Relaxed surfaces of Cs4Mg3F10 (Cmce)

Miller indices refer to the conventional cell with roughly a = 6.1 Å, b = 14.6 Å, c = 13.7 Å. A slab's termination, or an adsorbate's site, needn't be the most stable one. Unless it was free, the lattice is the bulk crystal's, which may come from another functional.

A (111) slab (16 Cs, 40 F and 12 Mg atoms), relaxed in r2SCAN:
68
Lattice="7.8976 0 0 2.3769 14.7504 0 0 0 25.8963" pbc="T T F"
Cs 5.16 5.913 8.211
F 0.931 1.961 8.527
F 7.647 7.274 8.54
F 3.485 3.227 8.612
Cs 2.204 9.754 8.679
Cs 7.302 13.127 8.67
F 4.666 11.607 8.866
Mg 2.586 1.493 9.195
F 5.137 8.611 9.441
F 7.3 10.163 9.434
Cs 1.031 4.828 9.638
F 4.528 1.163 9.684
F 4.561 14.411 9.749
F 2.055 12.69 9.819
F 6.172 3.855 9.986
Mg 7.105 8.194 10.138
Mg 5.496 10.412 10.197
Mg 4.41 3.072 10.331
Mg 3.885 12.657 10.431
F 2.587 2.393 10.919
F 4.043 4.94 10.947
F 8.877 8.212 10.927
Cs 7.494 1.136 11.007
F 6.414 6.534 11.031
F 3.713 10.666 11.065
F 5.842 12.18 11.081
F 6.293 9.315 11.662
Mg 5.925 4.796 11.838
Cs 3.69 7.713 12.044
F 5.178 2.899 12.145
Cs 8.778 11.202 12.203
F 3.428 13.278 12.291
F 7.703 4.413 12.433
Cs 3.783 0.06 12.47
Cs 2.505 3.879 13.426
F 8.859 14.277 13.463
F 5.237 5.412 13.605
Cs 7.785 7.488 13.693
F 1.11 1.04 13.751
Cs 4.974 10.977 13.852
Mg 2.739 13.894 14.058
F 2.372 9.374 14.234
F 2.822 6.509 14.815
F 4.951 8.023 14.831
Cs 6.691 2.803 14.889
F 2.25 12.155 14.865
F 4.622 13.75 14.949
F 3.7 1.546 14.978
F 7.685 10.477 14.97
Mg 4.779 6.032 15.465
Mg 1.878 0.867 15.565
Mg 3.169 8.278 15.699
Mg 9.457 10.496 15.759
F 0.115 0.084 15.91
F 4.103 4.279 16.147
F 6.609 6 16.077
F 1.759 2.776 16.212
Cs 7.634 13.862 16.258
F 9.262 8.526 16.463
F 3.527 10.079 16.455
Mg 3.701 2.446 16.702
F 3.999 7.083 17.03
Cs 1.362 5.562 17.226
Cs 6.461 8.935 17.218
F 2.803 0.712 17.285
F 5.356 1.978 17.369
F 8.916 11.415 17.357
Cs 3.505 12.776 17.685

A (010) slab (16 Cs, 40 F and 12 Mg atoms), relaxed in r2SCAN with the first 24 atoms held:
68
Lattice="6.1273 0 0 0 13.6264 0 0 0 29.0561" pbc="T T F"
Mg 3.064 0 11.888
Mg 0 6.813 11.888
F 0 8.76 12.261
F 3.064 11.679 12.261
Cs 3.064 8.705 12.628
Cs 0 11.735 12.628
F 1.776 0.544 13.289
F 4.351 0.544 13.289
F 1.287 6.269 13.289
F 4.84 6.269 13.289
F 1.532 3.407 13.49
F 4.596 3.407 13.49
Mg 3.064 2.142 13.587
Mg 0 4.671 13.587
F 3.064 2.016 15.497
F 0 4.797 15.497
Cs 0 8.271 15.469
Cs 3.064 12.168 15.469
Cs 0 1.458 15.587
Cs 3.064 5.355 15.587
F 3.064 8.829 15.559
F 0 11.61 15.559
Mg 3.064 8.955 17.469
Mg 0 11.484 17.469
Cs 3.064 8.374 8.242
Cs 0 12.066 8.242
F 0 2.122 8.322
F 3.064 4.691 8.322
F 0 8.843 8.277
F 3.064 11.596 8.277
Cs 3.064 1.765 8.374
Cs 0 5.048 8.374
Mg 0 8.938 10.181
Mg 3.064 11.502 10.181
F 1.532 10.22 10.282
F 4.596 10.22 10.282
F 1.289 7.359 10.484
F 4.839 7.359 10.484
F 1.775 13.081 10.484
F 4.352 13.081 10.484
Cs 0 1.874 11.166
Cs 3.064 4.939 11.166
F 3.064 1.945 11.509
F 0 4.869 11.509
F 1.532 10.22 17.568
F 4.596 10.22 17.568
F 1.771 7.369 17.784
F 4.357 7.369 17.784
F 1.293 13.07 17.784
F 4.834 13.07 17.784
Cs 3.064 1.828 18.396
Cs 0 4.985 18.396
F 0 1.979 18.669
F 3.064 4.834 18.669
Mg 3.064 6.848 19.19
Mg 0 13.592 19.19
F 3.064 8.789 19.534
F 0 11.651 19.534
Cs 0 8.647 20.002
Cs 3.064 11.792 20.002
F 1.264 0.657 20.516
F 4.863 0.657 20.516
F 1.8 6.156 20.516
F 4.328 6.156 20.516
Mg 0 2.208 20.632
Mg 3.064 4.606 20.632
F 1.532 3.407 20.84
F 4.596 3.407 20.84

A (001) slab (8 Cs, 20 F and 6 Mg atoms), relaxed in r2SCAN:
34
Lattice="6.1273 0 0 3.0637 7.2792 0 0 0 30.0064" pbc="T T F"
F 7.888 5.56 8.475
Cs 6.122 0.716 9.431
F 3.109 0.279 9.622
Mg 6.417 5.541 9.619
F 6.002 3.701 9.659
Cs 3.081 3.53 10.177
F 4.846 5.888 10.951
F 7.434 5.89 11.255
Mg 3.014 0.034 11.595
F 1.722 1.428 12.094
F 4.303 1.425 12.136
Cs 6.074 3.709 13.076
Cs 3.033 6.586 13.496
F 6.045 6.955 13.545
F 3.01 3.635 13.591
Mg 3.007 1.729 13.731
F 1.467 1.645 14.993
F 4.531 1.645 15.013
Mg 6.07 1.729 16.276
F 6.073 3.635 16.416
Cs 6.097 6.586 16.511
F 2.982 6.955 16.462
Cs 3.011 3.709 16.931
F 1.239 1.425 17.87
F 4.786 1.428 17.913
Mg 6.078 0.034 18.412
F 4.37 5.89 18.752
F 7.91 5.888 19.056
Cs 6.145 3.53 19.83
F 2.939 3.701 20.347
F 6.173 0.279 20.384
Mg 3.354 5.541 20.388
Cs 3.059 0.716 20.575
F 4.824 5.56 21.531

A (021) slab (16 Cs, 40 F and 12 Mg atoms), relaxed in r2SCAN with the first 24 atoms held:
68
Lattice="6.1273 0 0 3.0637 15.4488 0 0 0 29.221" pbc="T T F"
Cs 6.127 6.458 12.484
F 3.064 14.762 12.53
Cs 6.127 14.886 12.88
Mg 3.064 12.869 13.119
Cs 6.127 10.852 13.357
F 3.064 10.976 13.707
Cs 3.064 3.831 13.754
F 6.127 3.381 14.096
F 4.351 13.049 14.611
F 7.904 13.049 14.611
Cs 3.064 8.179 14.785
F 6.127 8.401 15.083
F 3.064 0.928 15.406
F 1.287 5.72 15.35
F 4.84 5.72 15.35
Cs 6.127 0.394 15.59
Mg 3.064 11.78 15.626
Mg 6.127 4.17 15.84
F 4.596 10.619 16.137
F 7.659 10.619 16.137
Mg 6.127 6.86 16.329
F 1.532 3.1 16.521
F 4.596 3.1 16.521
Mg 6.127 9.549 16.818
Cs 6.128 4.603 8.205
F 6.153 9.736 8.277
F 3.065 4.978 8.603
F 4.336 2.245 9.05
Cs 6.13 12.485 8.965
F 1.797 2.244 9.05
F 3.068 12.741 9.114
Mg 6.125 8.33 9.435
F 1.519 7.226 9.501
F 4.591 7.241 9.489
Mg 3.067 0.858 9.686
Mg 3.067 3.508 9.873
F 4.676 15.073 10.069
F 7.585 15.072 10.066
Mg 3.062 6.194 10.212
Cs 3.058 10.057 10.495
Mg 3.066 13.941 10.576
F 1.763 4.653 10.82
F 4.372 4.657 10.815
F 6.116 9.166 11.101
F 3.068 1.996 11.299
Cs 6.13 2.138 11.447
F 4.363 12.689 11.64
F 7.894 12.688 11.639
F 3.065 7.07 11.927
Mg 3.064 1.927 17.039
Cs 6.141 13.296 17.101
F 4.841 8.002 17.298
F 7.414 8.002 17.298
F 3.07 12.776 17.27
F 6.128 5.335 17.599
F 1.703 0.602 17.915
Cs 3.06 5.57 17.982
F 4.327 0.68 18.132
F 6.127 10.239 18.601
Cs 3.064 9.963 18.806
F 3.008 2.64 18.978
Cs 6.086 2.875 19.258
Mg 2.815 0.709 19.492
Cs 3.056 14.142 19.847
Cs 6.127 7.615 20.037
F 6.305 14.391 19.981
F 3.073 7.473 20.153
F 1.455 1.009 20.755

A (100) slab (32 Cs, 80 F and 24 Mg atoms), relaxed in r2SCAN:
136
Lattice="13.6264 0 0 0 14.5584 0 0 0 28.6347" pbc="T T F"
F 0.579 1.442 8.508
F 6.234 8.721 8.508
F 7.378 5.646 8.62
F 13.062 12.925 8.62
F 3.687 1.679 8.652
F 3.126 8.958 8.652
Cs 2.003 6.572 9.573
Mg 6.771 7.235 9.608
Cs 4.811 13.851 9.573
Mg 0.042 14.514 9.608
F 11.655 0.215 9.701
Cs 8.812 0.872 9.712
Mg 2.131 1.737 9.745
Cs 12.404 3.421 9.722
Cs 5.141 3.822 9.702
F 8.785 7.494 9.701
Cs 11.628 8.151 9.712
Mg 4.682 9.016 9.745
Cs 8.036 10.701 9.722
Cs 1.672 11.102 9.702
F 9.202 3.664 9.78
F 4.853 6.886 9.811
F 11.238 10.943 9.78
F 1.961 14.165 9.811
F 1.897 3.658 9.938
F 4.917 10.937 9.938
Mg 8.769 5.488 9.971
Mg 11.671 12.768 9.971
F 0.444 1.341 11.043
F 6.369 8.62 11.043
F 10.227 5.747 11.227
F 7.292 5.85 11.166
F 10.213 13.026 11.227
F 13.148 13.129 11.166
F 13.054 5.942 11.335
F 7.385 13.221 11.335
F 6.252 1.424 11.384
F 3.27 1.629 11.427
F 0.561 8.703 11.384
F 3.543 8.908 11.427
Mg 6.804 0.016 12.662
F 8.755 0.41 12.683
F 11.637 3.686 12.683
Mg 11.488 5.595 12.719
F 1.944 6.914 12.708
Mg 0.009 7.295 12.662
F 11.684 7.69 12.683
F 8.803 10.966 12.683
Mg 8.951 12.875 12.719
F 4.87 14.194 12.708
Cs 11.774 0.741 12.834
Mg 4.648 1.703 12.785
F 4.821 3.612 12.811
Cs 1.456 3.68 12.83
Cs 4.928 6.583 12.814
Cs 8.665 8.02 12.834
Mg 2.165 8.982 12.785
F 1.992 10.891 12.811
Cs 5.357 10.96 12.83
Cs 1.885 13.862 12.814
Cs 8.256 3.543 12.882
Cs 12.183 10.822 12.882
F 13.084 5.888 13.943
F 7.356 13.167 13.943
F 6.281 1.398 13.985
F 0.533 8.677 13.985
F 10.194 5.678 14.239
F 10.246 12.957 14.239
F 3.432 1.601 14.396
F 3.381 8.881 14.396
F 7.346 5.881 14.65
F 13.094 13.16 14.65
F 0.543 1.391 14.692
F 6.271 8.67 14.692
Cs 8.698 0.697 15.821
Cs 12.17 3.599 15.805
Cs 5.37 3.736 15.753
F 8.805 3.667 15.824
Mg 8.979 5.576 15.849
Cs 1.852 6.538 15.801
Cs 11.742 7.976 15.821
Cs 8.269 10.878 15.805
F 11.634 10.946 15.824
Cs 1.443 11.016 15.753
Mg 11.461 12.856 15.849
Cs 4.961 13.817 15.801
F 11.683 0.365 15.927
Mg 2.138 1.684 15.915
F 8.757 7.644 15.927
Mg 4.675 8.963 15.915
F 1.99 3.593 15.951
F 4.871 6.869 15.952
Mg 6.823 7.263 15.973
F 4.823 10.872 15.951
F 1.942 14.148 15.952
Mg 13.617 14.543 15.973
F 10.356 5.651 17.207
F 10.084 12.93 17.207
F 0.572 1.338 17.299
F 7.375 5.855 17.251
F 6.241 8.617 17.299
F 13.065 13.135 17.251
F 3.4 1.532 17.408
F 3.414 8.811 17.408
F 6.335 1.429 17.469
F 0.478 8.708 17.469
F 13.182 5.938 17.592
F 7.257 13.218 17.592
Mg 4.858 1.791 18.664
F 11.73 3.621 18.696
Mg 1.956 9.07 18.664
F 8.71 10.9 18.696
F 8.774 0.393 18.823
F 11.666 7.672 18.823
Cs 8.485 3.457 18.933
F 4.425 3.616 18.854
Cs 1.223 3.858 18.913
Mg 11.495 5.542 18.89
Cs 4.815 6.408 18.923
F 1.972 7.064 18.933
Cs 11.954 10.736 18.933
F 2.388 10.895 18.854
Cs 5.59 11.137 18.913
Mg 8.944 12.821 18.89
Cs 1.999 13.687 18.923
F 4.841 14.343 18.933
Mg 6.856 0.044 19.027
Mg 13.584 7.323 19.027
Cs 11.624 0.707 19.061
Cs 8.816 7.986 19.061
F 6.249 1.633 20.015
F 9.939 5.601 19.983
F 0.564 8.912 20.015
F 10.5 12.88 19.983
F 13.048 5.837 20.127
F 7.392 13.117 20.127
